Relaxed structures from a DFT study of these cases:
- an O vacancy with added F near the interface of amorphous Al2O3 on amorphous In3GaZn2O8
- an O vacancy near the interface of amorphous Al2O3 on amorphous In3GaZn2O8

They can include metastable forms and reference structures, such as a clean host or a free molecule. Learned potentials proposed many of the starting structures, and made any amorphous part.

A periodic cell (Al52FGa10In30O158Zn20, charge -1), relaxed in r2SCAN:
271
Lattice="11 0 0 0 11 0 0 0 26.1985" pbc="T T T"
O 7.533 9.463 0.249
O 0.32 10.057 0.208
In 8.253 3.511 0.373
In 2.549 3.752 0.639
O 5.561 7.172 0.672
Zn 6.918 0.217 0.82
Zn 3.565 0.333 0.765
O 9.216 5.176 1.027
Ga 5.735 5.271 1.055
In 3.472 7.454 1.1
In 9.391 9.098 1.07
O 5.955 3.18 1.161
O 1.313 7.725 1.157
O 3.853 5.22 1.42
In 0.079 6.028 1.397
Zn 0.048 2.418 1.608
O 9.181 2.243 1.712
O 3.263 9.672 1.744
O 3.282 2.028 1.914
Zn 1.327 9.698 1.955
O 1.035 3.979 2.261
O 9.438 7.493 2.415
O 5.848 0.094 2.454
O 0.858 0.79 2.559
O 8.851 10.509 2.576
Zn 8.456 5.721 2.728
In 5.324 2.108 2.802
O 6.521 5.616 2.776
O 3.932 7.264 3.168
Zn 4.132 5.186 3.421
Ga 10.325 0.093 3.501
Ga 2.333 1.536 3.472
Zn 8.864 2.727 3.533
O 0.568 6.512 3.614
O 0.245 9.44 3.639
In 4.289 9.455 3.567
O 7.157 1.965 3.945
O 9.441 4.499 4.025
Ga 10.192 7.733 4.125
O 4.707 3.519 4.212
O 6.152 8.918 4.231
In 7.271 10.693 4.16
O 3.543 0.368 4.277
In 0.649 4.438 4.309
Zn 2.31 7.122 4.29
O 10.034 1.494 4.609
In 6.423 6.88 4.582
O 2.659 5.287 4.822
O 1.765 2.576 4.885
O 8.544 7.127 5.024
O 2.949 8.714 5.226
Zn 1.183 9.489 5.382
In 6.316 2.871 5.639
O 8.84 10.155 5.594
O 6.859 4.987 5.689
O 10.85 8.096 5.906
Zn 4.311 0.491 6.046
O 6.346 0.488 5.989
In 8.967 4.982 6.075
In 3.146 3.89 6.194
O 0.12 4.845 6.305
O 5.157 6.915 6.272
In 9.169 1.038 6.486
Zn 1.18 1.596 6.531
O 4.509 2.365 6.611
O 8.137 2.945 6.756
In 8.882 8.402 6.868
O 1.182 10.661 6.868
Zn 0.395 6.566 7.071
In 3.894 8.246 7.127
Zn 5.877 5.475 7.328
O 10.618 1.992 7.527
O 4.306 10.287 7.6
O 2.12 2.851 7.738
O 9.371 6.417 7.666
O 1.793 7.758 7.871
O 7.172 8.728 8.017
In 6.438 10.748 8.002
O 4.179 4.711 8.067
Ga 0.935 9.469 8.22
O 8.367 0.545 8.392
In 3.996 2.534 8.698
O 10.18 9.148 8.79
O 5.961 1.715 8.9
In 7.797 2.774 8.867
O 6.841 4.816 8.918
In 0.378 3.026 9.118
O 4.39 8.027 9.24
Zn 8.648 5.597 9.272
O 9.451 3.853 9.729
Zn 2.279 7.504 9.821
O 1.806 9.639 9.848
In 3.95 10.091 9.861
O 3.252 1.047 9.955
In 4.814 5.196 10.046
In 6.57 8.172 9.965
In 9.279 0.079 10.18
O 6.073 10.228 10.188
O 10.866 1.343 10.39
O 1.825 3.763 10.401
O 8.512 7.204 10.42
Ga 10.162 8.062 10.354
O 0.526 6.904 10.619
Zn 1.512 0.442 10.668
O 4.62 3.235 10.705
Zn 5.958 1.591 10.895
O 7.967 1.673 10.887
O 3.203 6.311 11.039
O 6.028 6.454 11.157
O 9.871 9.531 11.523
Ga 2.995 2.795 11.583
In 9.238 2.922 11.929
In 1.413 5.33 11.865
O 3.737 9.504 11.988
Zn 7.901 6.396 12.163
O 2.116 1.324 12.306
In 4.504 7.442 12.3
O 10.846 3.997 12.475
O 5.302 1.204 12.649
O 6.277 8.556 12.612
O 8.014 4.557 12.657
O 2.929 4.144 12.833
Zn 5.517 10.319 12.751
Ga 9.934 9.004 13.318
O 10.037 1.406 13.35
O 8.722 7.598 13.479
Ga 0.861 1.44 13.617
In 2.469 9.437 13.633
O 0.623 8.38 13.739
O 0.9 5.691 14.005
O 3.407 7.502 13.989
Ga 5.9 1.992 14.171
O 5.641 3.847 14.173
Al 0.018 4.213 14.206
Al 7.42 4.191 14.265
O 7.712 2.407 14.392
Zn 3.826 4.465 14.406
In 7.144 8.51 14.56
O 6.325 10.444 14.624
O 1.347 10.937 14.55
O 1.057 2.894 14.716
O 9.405 9.944 14.834
Al 0.739 7.096 14.968
In 9.152 1.125 15.296
O 9.61 4.426 15.272
O 7.332 5.665 15.33
O 3.078 9.368 15.692
Al 3.664 7.628 15.845
O 5.262 1.548 15.893
O 4.075 5.771 15.91
O 10.198 7.252 15.881
O 5.633 7.671 15.868
Al 8.973 5.953 16.046
O 1.936 6.883 16.211
Al 6.124 0.018 16.261
O 3.07 3.533 16.271
Al 9.754 8.969 16.319
Al 1.85 10.516 16.25
Al 5.811 5.851 16.397
Al 1.337 2.622 16.491
O 8.068 8.465 16.609
O 10.571 2.009 16.656
Al 2.417 5.201 16.699
O 7.785 0.369 16.781
O 2.183 1.124 16.828
Al 4.59 2.853 16.932
O 0.302 9.722 16.904
O 0.728 4.324 16.999
O 5.806 4.163 17.101
Al 9.89 3.627 17.183
O 5.455 9.8 17.334
O 8.285 2.822 17.418
Al 6.522 8.273 17.483
O 8.882 5.178 17.635
O 6.553 6.474 17.923
O 3.837 7.754 17.855
Al 7.304 4.154 18.108
O 2.587 10.251 18.218
Al 7.812 1.3 18.314
O 4.216 2.008 18.411
Al 4.087 9.399 18.36
O 2.566 5.304 18.451
Al 0.82 9.63 18.644
Al 2.597 1.142 18.678
O 1.459 2.566 18.746
F 6.58 2.635 18.902
Al 2.685 6.972 18.942
O 6.446 0.38 19.146
O 10.232 3.515 19.084
Al 1.102 4.37 19.055
O 1.305 8.02 19.152
O 10.117 9.124 19.226
O 9.255 0.943 19.341
O 6.793 8.523 19.251
Al 10.864 1.865 19.441
O 0.058 5.781 19.431
O 0.738 0.211 19.516
Al 7.178 6.761 19.627
O 7.476 4.757 19.828
Al 9.417 5.062 19.828
Al 5.183 1.583 19.897
Al 10.624 7.465 19.88
O 8.901 6.829 19.981
O 4.505 9.358 20.159
Al 9.434 10.395 20.221
Al 6.377 9.961 20.288
O 3.366 0.914 20.367
O 3.388 6.8 20.548
O 1.826 4.313 20.879
O 5.9 6.399 20.859
O 5.789 2.874 21.121
O 7.963 10.187 21.086
O 0.424 1.916 21.212
Al 6.103 4.662 21.33
Al 4.793 7.781 21.289
Al 0.927 0.203 21.394
O 5.572 0.39 21.396
Al 3.8 10.55 21.45
O 2.077 9.863 21.549
O 9.782 4.657 21.563
Al 2.896 5.516 21.643
O 0.104 7.475 21.599
O 10.39 10.419 21.7
O 6.127 8.789 22.007
Al 1.344 3.095 22.055
Al 6.442 1.703 22.335
O 4.307 4.64 22.274
Al 1.667 8.166 22.372
Al 0.045 5.772 22.458
O 3.578 8.229 22.597
O 8.121 2.283 22.697
Al 7.528 9.572 22.665
O 7.151 4.862 22.839
O 1.808 6.306 22.784
Al 8.793 4.088 22.935
O 2.725 2.407 23.001
O 0.576 4.031 23.293
O 3.956 10.912 23.293
O 0.957 0.427 23.428
Al 10.429 10.018 23.398
Al 4.104 3.398 23.516
O 8.958 8.908 23.479
O 7.009 0.076 23.606
O 5.542 2.37 23.748
O 9.779 5.894 23.732
Al 2.603 0.841 23.855
O 0.713 8.816 23.855
Al 6.525 5.754 24.25
O 4.976 6.437 24.184
Al 4.098 7.898 24.22
Al 8.466 1.454 24.253
Al 9.217 7.381 24.405
Al 5.374 10.792 24.361
O 9.787 0.311 24.569
O 9.301 3.371 24.591
O 5.33 9.093 24.842
Al 0.036 3.838 24.933
O 7.526 7.113 24.852
Al 0.487 0.6 25.345
O 3.963 3.383 25.31
O 2.772 8.04 25.357
O 2.31 0.598 25.54
Al 5.637 2.564 25.619
O 6.575 4.609 25.603
Al 0.98 8.403 25.614
O 7.425 1.769 25.675
O 0.423 2.324 25.849
O 10.234 7.743 25.801
Al 6.504 8.198 25.83
O 5.152 0.74 25.858
O 0.98 4.942 25.95

A periodic cell (Al52FGa10In30O158Zn20, charge -1), relaxed in r2SCAN:
271
Lattice="11 0 0 0 11 0 0 0 26.1985" pbc="T T T"
In 8.479 3.43 0.141
O 0.739 10.208 0.073
O 7.367 9.336 0.341
In 2.583 3.566 0.559
O 5.532 6.963 0.618
Zn 3.47 0.328 0.73
Zn 6.777 0.138 0.849
O 9.359 5.163 0.917
O 5.846 3.101 1.15
Ga 5.71 5.087 1.065
In 3.447 7.333 1.077
O 1.283 7.714 1.159
In 9.176 9 1.257
O 3.809 5.101 1.442
In 0.231 5.905 1.488
Zn 0.01 2.428 1.56
O 9.127 2.29 1.726
O 3.26 9.651 1.69
Zn 1.302 9.713 1.92
O 3.27 1.976 1.963
O 1.029 3.918 2.324
O 5.787 0.052 2.516
O 9.33 7.395 2.517
O 0.809 0.791 2.559
Zn 8.468 5.575 2.597
O 8.796 10.53 2.599
In 5.29 2.081 2.828
O 6.547 5.517 2.758
O 3.909 7.219 3.137
Zn 4.041 5.113 3.402
Ga 10.303 0.089 3.503
Ga 2.285 1.502 3.487
Zn 8.803 2.722 3.532
In 4.282 9.428 3.514
O 0.555 6.474 3.641
O 0.193 9.414 3.606
O 7.118 1.929 3.969
O 9.416 4.484 4.032
Ga 10.156 7.665 4.167
O 6.147 8.851 4.175
In 7.227 10.656 4.198
O 3.467 0.304 4.295
O 4.671 3.492 4.255
Zn 2.307 7.091 4.291
In 0.612 4.372 4.352
In 6.422 6.814 4.538
O 9.998 1.49 4.607
O 2.62 5.26 4.843
O 1.751 2.536 4.916
O 8.513 7.099 5.11
O 2.953 8.678 5.21
Zn 1.184 9.456 5.324
O 8.816 10.136 5.605
In 6.3 2.836 5.661
O 6.828 4.945 5.699
O 10.848 8.077 5.909
O 6.29 0.441 5.994
Zn 4.256 0.457 6.045
In 8.932 4.995 6.075
In 3.163 3.845 6.169
O 0.073 4.807 6.338
O 5.174 6.917 6.266
In 9.167 1.022 6.482
Zn 1.199 1.542 6.548
O 4.5 2.321 6.638
O 8.138 2.922 6.76
O 1.219 10.61 6.827
In 8.864 8.392 6.886
Zn 0.382 6.54 7.078
In 3.891 8.232 7.116
Zn 5.857 5.472 7.327
O 10.641 1.866 7.578
O 4.269 10.276 7.623
O 2.112 2.842 7.727
O 9.377 6.42 7.693
O 1.79 7.733 7.866
O 7.153 8.732 8.034
In 6.404 10.746 8.009
O 4.176 4.704 8.085
Ga 0.939 9.445 8.19
O 8.336 0.529 8.376
In 3.978 2.554 8.716
O 10.18 9.153 8.778
O 5.937 1.711 8.905
In 7.774 2.76 8.856
O 6.835 4.814 8.926
In 0.387 3.022 9.091
Zn 8.639 5.59 9.277
O 4.358 8.027 9.251
O 9.453 3.837 9.685
Zn 2.303 7.487 9.805
O 1.79 9.658 9.827
In 3.923 10.109 9.86
O 3.234 1.084 10.009
In 6.558 8.187 9.968
In 9.287 0.068 10.139
In 4.85 5.19 10.063
O 6.039 10.234 10.2
Ga 10.172 8.047 10.33
O 10.839 1.371 10.422
O 1.862 3.721 10.376
O 8.513 7.207 10.416
O 0.545 6.899 10.599
Zn 1.471 0.435 10.669
O 4.642 3.238 10.725
Zn 5.963 1.606 10.907
O 7.958 1.65 10.86
O 3.22 6.297 11.058
O 6.019 6.497 11.173
O 9.867 9.522 11.497
Ga 3.012 2.723 11.569
In 9.257 2.927 11.827
In 1.452 5.298 11.822
O 3.713 9.544 11.995
Zn 7.894 6.375 12.137
O 2.094 1.272 12.333
In 4.479 7.49 12.298
O 10.865 4.003 12.382
O 7.931 4.504 12.508
O 6.241 8.606 12.639
O 5.278 1.249 12.67
O 2.896 4.058 12.846
Zn 5.5 10.37 12.773
O 10.002 1.413 13.299
Ga 9.917 8.989 13.283
O 8.694 7.589 13.47
Ga 0.82 1.447 13.606
In 2.442 9.508 13.636
O 0.62 8.398 13.694
O 0.922 5.677 13.989
O 3.381 7.564 13.993
Al 10.962 4.237 14.107
Ga 5.878 2.079 14.173
O 5.672 3.923 14.182
Al 7.525 4.236 14.21
O 7.687 2.436 14.443
Zn 3.836 4.497 14.362
In 7.123 8.537 14.553
O 1.275 10.96 14.588
O 0.918 2.899 14.726
O 6.354 10.491 14.65
O 9.406 9.95 14.801
O 9.409 4.554 14.868
Al 0.75 7.109 14.911
In 9.123 1.109 15.215
O 7.253 5.756 15.254
O 3.044 9.422 15.705
Al 8.958 5.985 15.844
O 10.195 7.28 15.808
Al 3.628 7.675 15.839
O 5.23 1.603 15.893
O 4.039 5.802 15.877
O 5.6 7.736 15.897
O 1.906 6.919 16.199
Al 6.137 0.101 16.271
O 3.002 3.555 16.264
Al 5.769 5.899 16.336
Al 9.757 8.981 16.288
Al 1.796 10.544 16.283
Al 1.206 2.671 16.492
O 8.064 8.524 16.594
O 10.362 2.113 16.679
Al 2.353 5.221 16.669
O 7.806 0.453 16.802
O 2.037 1.17 16.871
Al 4.54 2.904 16.927
O 0.634 4.351 17.009
O 0.252 9.754 16.961
O 5.751 4.213 17.155
Al 9.775 3.613 17.446
O 8.858 5.164 17.397
O 5.478 9.896 17.378
Al 6.524 8.321 17.465
O 3.837 7.807 17.832
O 8.045 2.914 17.898
O 6.606 6.475 17.892
Al 7.27 4.503 18.062
O 2.567 10.293 18.215
Al 4.077 9.454 18.347
Al 7.918 1.252 18.384
O 4.216 2.052 18.417
O 2.52 5.347 18.419
Al 2.535 1.167 18.709
Al 0.8 9.666 18.71
O 1.428 2.602 18.802
Al 2.675 7.013 18.898
Al 1.08 4.417 19.084
O 1.294 8.034 19.138
O 6.476 0.615 19.212
O 10.255 3.56 19.198
O 6.814 8.592 19.223
O 10.141 9.137 19.344
O 9.342 0.898 19.381
O 0.005 5.782 19.508
O 0.788 0.246 19.623
Al 10.887 1.892 19.583
Al 7.204 6.842 19.652
O 7.418 4.894 19.787
Al 5.066 1.576 19.936
Al 10.64 7.466 19.955
O 8.902 6.849 20.077
O 4.518 9.43 20.137
Al 9.413 5.027 20.16
Al 6.385 10.019 20.32
Al 9.486 10.402 20.335
O 3.381 0.922 20.381
O 3.411 6.858 20.485
O 1.865 4.348 20.844
O 5.898 6.463 20.834
O 5.865 2.889 20.904
F 8.625 3.176 21.008
O 7.974 10.209 21.131
Al 6.11 4.706 21.239
Al 4.794 7.819 21.24
O 0.44 1.972 21.318
O 5.568 0.404 21.454
Al 3.795 10.553 21.515
Al 0.943 0.255 21.571
Al 2.957 5.545 21.558
O 2.092 9.895 21.582
O 0.204 7.514 21.651
O 10.409 10.451 21.827
O 9.842 4.975 21.891
O 6.138 8.792 21.922
Al 1.427 3.167 22.076
O 4.375 4.641 22.123
Al 6.421 1.8 22.243
Al 1.75 8.22 22.389
Al 0.221 5.881 22.64
O 3.659 8.286 22.589
Al 8.728 3.731 22.69
O 7.149 4.72 22.744
Al 7.557 9.411 22.652
O 2.004 6.378 22.774
O 8.049 1.956 22.922
O 2.861 2.486 22.902
O 0.794 4.137 23.329
O 8.99 8.712 23.411
O 3.933 10.924 23.366
O 1.086 0.543 23.489
Al 4.182 3.513 23.482
Al 10.404 9.851 23.469
O 5.558 2.391 23.673
O 7.015 10.698 23.803
Al 2.71 1.048 23.917
O 0.797 8.826 23.865
O 5.069 6.297 24.095
Al 6.624 5.587 24.22
O 10.449 6.109 24.228
Al 4.083 7.699 24.189
Al 8.253 0.928 24.32
O 9.28 3.749 24.406
Al 5.324 10.602 24.413
O 9.803 0.137 24.596
Al 9.309 7.351 24.566
Al 10.962 4.246 24.86
O 7.6 6.967 24.87
O 5.267 8.906 24.855
Al 0.499 0.758 25.288
O 4.066 3.469 25.252
O 2.772 7.891 25.338
O 2.343 1.219 25.607
Al 5.689 2.56 25.579
O 6.642 4.436 25.578
Al 1.022 8.488 25.643
O 7.434 1.646 25.711
O 5.123 0.676 25.826
O 0.067 2.439 25.787
Al 6.468 8.024 25.816
O 10.161 8.134 25.881
O 1.148 4.909 26.029

A periodic cell (Al52FGa10In30O158Zn20, charge -1), relaxed in r2SCAN:
271
Lattice="11 0 0 0 11 0 0 0 26.1985" pbc="T T T"
O 0.449 10.096 0.242
O 7.551 9.449 0.258
In 8.225 3.568 0.482
In 2.584 3.744 0.6
O 5.591 7.163 0.667
Zn 6.95 0.202 0.829
Zn 3.617 0.348 0.8
O 9.304 5.207 1.03
O 5.998 3.153 1.15
Ga 5.753 5.281 1.059
In 3.508 7.455 1.115
In 9.417 9.142 1.103
O 1.358 7.748 1.195
O 3.882 5.211 1.417
In 0.16 6.043 1.459
Zn 0.075 2.51 1.585
O 9.218 2.287 1.746
O 3.309 9.677 1.747
O 3.315 2.054 1.911
Zn 1.375 9.708 1.989
O 1.083 4.032 2.28
O 9.454 7.535 2.448
O 5.861 0.103 2.455
O 0.876 0.857 2.537
O 8.866 10.565 2.561
Zn 8.504 5.769 2.723
In 5.351 2.116 2.805
O 6.575 5.608 2.759
O 3.964 7.259 3.182
Zn 4.116 5.176 3.417
Ga 10.357 0.154 3.463
Ga 2.349 1.579 3.466
Zn 8.884 2.751 3.574
O 0.583 6.546 3.649
O 0.257 9.492 3.64
In 4.312 9.471 3.581
O 7.179 1.975 3.951
O 9.461 4.528 4.032
O 4.724 3.527 4.197
Ga 10.197 7.767 4.153
O 6.179 8.917 4.208
In 7.281 10.705 4.165
O 3.537 0.385 4.267
In 0.66 4.459 4.33
Zn 2.336 7.142 4.307
O 10.057 1.507 4.619
In 6.425 6.879 4.571
O 2.671 5.306 4.831
O 1.776 2.606 4.885
O 8.547 7.136 5.039
O 2.961 8.743 5.225
Zn 1.195 9.522 5.379
In 6.308 2.883 5.637
O 8.82 10.162 5.603
O 6.854 5.001 5.688
O 10.851 8.136 5.917
Zn 4.284 0.519 6.046
O 6.313 0.493 5.968
In 8.966 5.001 6.079
In 3.135 3.926 6.224
O 0.127 4.868 6.32
O 5.16 6.943 6.27
In 9.178 1.042 6.484
Zn 1.175 1.617 6.515
O 4.497 2.393 6.604
O 8.135 2.951 6.734
In 8.867 8.418 6.884
O 1.177 10.686 6.868
Zn 0.39 6.594 7.076
In 3.898 8.269 7.138
Zn 5.868 5.498 7.325
O 10.613 2.032 7.501
O 4.281 10.316 7.603
O 2.116 2.855 7.737
O 9.368 6.434 7.666
O 1.797 7.778 7.863
O 7.151 8.742 8.031
In 6.422 10.761 7.982
O 4.168 4.738 8.069
Ga 0.93 9.484 8.211
O 8.357 0.545 8.371
In 3.985 2.55 8.7
In 7.78 2.779 8.84
O 10.174 9.153 8.772
O 5.944 1.728 8.863
O 6.831 4.818 8.903
In 0.375 3.04 9.107
Zn 8.627 5.608 9.263
O 4.365 8.062 9.256
O 9.437 3.859 9.693
Zn 2.283 7.51 9.813
O 1.791 9.657 9.842
In 3.93 10.121 9.868
O 3.235 1.082 9.986
In 6.56 8.219 9.996
In 4.827 5.191 10.054
In 9.265 0.081 10.168
O 6.052 10.278 10.174
O 10.853 1.346 10.348
Ga 10.162 8.06 10.334
O 1.84 3.757 10.378
O 8.504 7.22 10.396
O 0.528 6.904 10.595
Zn 1.483 0.443 10.672
O 4.623 3.238 10.7
O 7.945 1.668 10.839
Zn 5.949 1.554 10.86
O 3.199 6.305 11.04
O 6.012 6.483 11.137
O 9.861 9.53 11.498
Ga 2.993 2.765 11.566
In 9.197 2.954 11.848
In 1.421 5.315 11.846
O 3.707 9.538 11.993
Zn 7.881 6.384 12.117
O 2.072 1.321 12.316
In 4.477 7.472 12.282
O 10.831 3.995 12.388
O 7.912 4.531 12.526
O 5.283 1.231 12.623
O 6.247 8.584 12.569
O 2.884 4.089 12.846
Zn 5.486 10.347 12.791
O 9.956 1.363 13.235
Ga 9.892 8.99 13.289
O 8.669 7.598 13.434
Ga 0.775 1.443 13.577
In 2.412 9.45 13.616
O 0.582 8.361 13.708
O 0.876 5.666 13.994
O 3.387 7.532 13.978
Ga 5.858 2.128 14.091
O 5.664 3.962 14.132
Al 10.89 4.247 14.118
Al 7.52 4.273 14.242
O 7.666 2.449 14.403
Zn 3.823 4.52 14.373
O 1.233 10.929 14.517
In 7.078 8.429 14.552
O 6.331 10.39 14.608
O 0.771 2.864 14.736
O 9.371 9.937 14.805
O 9.352 4.558 14.899
Al 0.692 7.082 14.946
In 9.072 1.089 15.162
O 7.243 5.745 15.34
O 2.998 9.408 15.679
O 5.178 1.547 15.751
O 10.136 7.246 15.827
Al 3.615 7.652 15.837
O 4.027 5.789 15.904
O 5.565 7.701 15.898
Al 8.938 5.912 16.01
Al 6.074 0.055 16.191
O 2.945 3.515 16.158
O 1.895 6.907 16.19
Al 1.711 10.516 16.223
Al 9.684 8.941 16.282
Al 5.764 5.824 16.423
Al 1.032 2.696 16.505
O 8.004 8.495 16.619
O 7.74 0.424 16.738
O 10.162 2.181 16.703
Al 2.366 5.197 16.666
O 1.783 1.143 16.842
Al 4.413 2.783 16.808
O 0.198 9.695 16.924
O 0.714 4.389 17.044
O 5.605 4.104 17.096
O 5.437 9.883 17.345
Al 6.449 8.292 17.483
Al 9.39 3.509 17.575
O 8.918 5.172 17.566
O 3.808 7.83 17.843
O 7.765 2.823 18.02
O 6.437 6.482 17.983
O 4.066 1.758 18.183
O 2.494 10.268 18.163
Al 7.826 1.121 18.35
Al 4.032 9.489 18.318
O 2.569 5.338 18.427
Al 2.396 1.115 18.634
Al 6.572 4.009 18.576
Al 0.764 9.615 18.655
O 1.323 2.595 18.787
Al 2.696 6.997 18.919
Al 1.101 4.414 18.998
O 6.37 0.603 19.169
O 1.284 8.003 19.154
O 6.785 8.609 19.245
O 9.273 0.853 19.346
O 10.04 3.463 19.251
O 10.118 9.106 19.32
O 0.019 5.734 19.511
O 0.732 0.218 19.553
Al 10.815 1.874 19.566
Al 7.167 6.818 19.645
Al 4.932 1.702 19.79
O 5.323 3.492 19.757
O 7.476 4.839 19.889
Al 9.358 5.081 19.929
Al 10.636 7.441 19.929
O 8.891 6.864 20.021
O 4.478 9.486 20.126
O 3.245 1.002 20.345
Al 6.321 10.061 20.282
Al 9.434 10.36 20.303
O 3.421 6.82 20.516
O 1.873 4.289 20.853
O 5.915 6.453 20.906
O 7.909 10.311 21.112
Al 6.072 4.628 21.224
O 0.415 1.912 21.291
Al 4.788 7.82 21.271
Al 0.931 0.199 21.443
O 5.472 0.64 21.37
F 6.748 2.884 21.43
Al 3.775 10.652 21.435
Al 2.977 5.476 21.576
O 0.136 7.45 21.646
O 2.093 9.871 21.561
O 9.739 4.701 21.686
O 10.388 10.427 21.771
O 6.095 8.885 21.93
Al 1.408 3.097 22.057
O 4.397 4.514 22.177
Al 1.707 8.148 22.393
Al 6.644 1.484 22.509
Al 0.122 5.75 22.517
O 3.603 8.212 22.609
O 1.91 6.273 22.744
Al 7.529 9.543 22.662
O 8.352 2.067 22.864
Al 8.709 3.898 22.882
O 7.186 4.844 22.855
O 2.794 2.408 22.994
O 0.649 4.032 23.292
O 3.944 10.896 23.298
O 0.992 0.429 23.475
Al 4.189 3.378 23.519
O 8.981 8.907 23.481
Al 10.467 10.028 23.475
O 6.89 10.963 23.572
O 5.644 2.373 23.734
Al 2.634 0.872 23.876
O 0.752 8.809 23.881
O 10.111 5.939 23.98
Al 6.576 5.732 24.244
O 4.992 6.346 24.16
Al 4.105 7.803 24.221
Al 5.33 10.694 24.381
Al 8.784 1.633 24.499
Al 9.299 7.393 24.451
O 9.31 3.453 24.636
O 9.875 0.285 24.716
O 7.578 7.106 24.825
O 5.33 9.005 24.844
Al 0.017 4.088 24.914
O 4.041 3.365 25.303
Al 0.573 0.661 25.419
O 2.796 7.997 25.368
O 2.381 0.721 25.575
Al 5.695 2.513 25.609
O 6.636 4.643 25.644
O 7.505 1.759 25.719
Al 1.022 8.426 25.65
O 5.197 0.702 25.849
O 0.419 2.43 25.823
Al 6.549 8.174 25.83
O 10.251 7.852 25.859
O 1.082 5.024 25.98
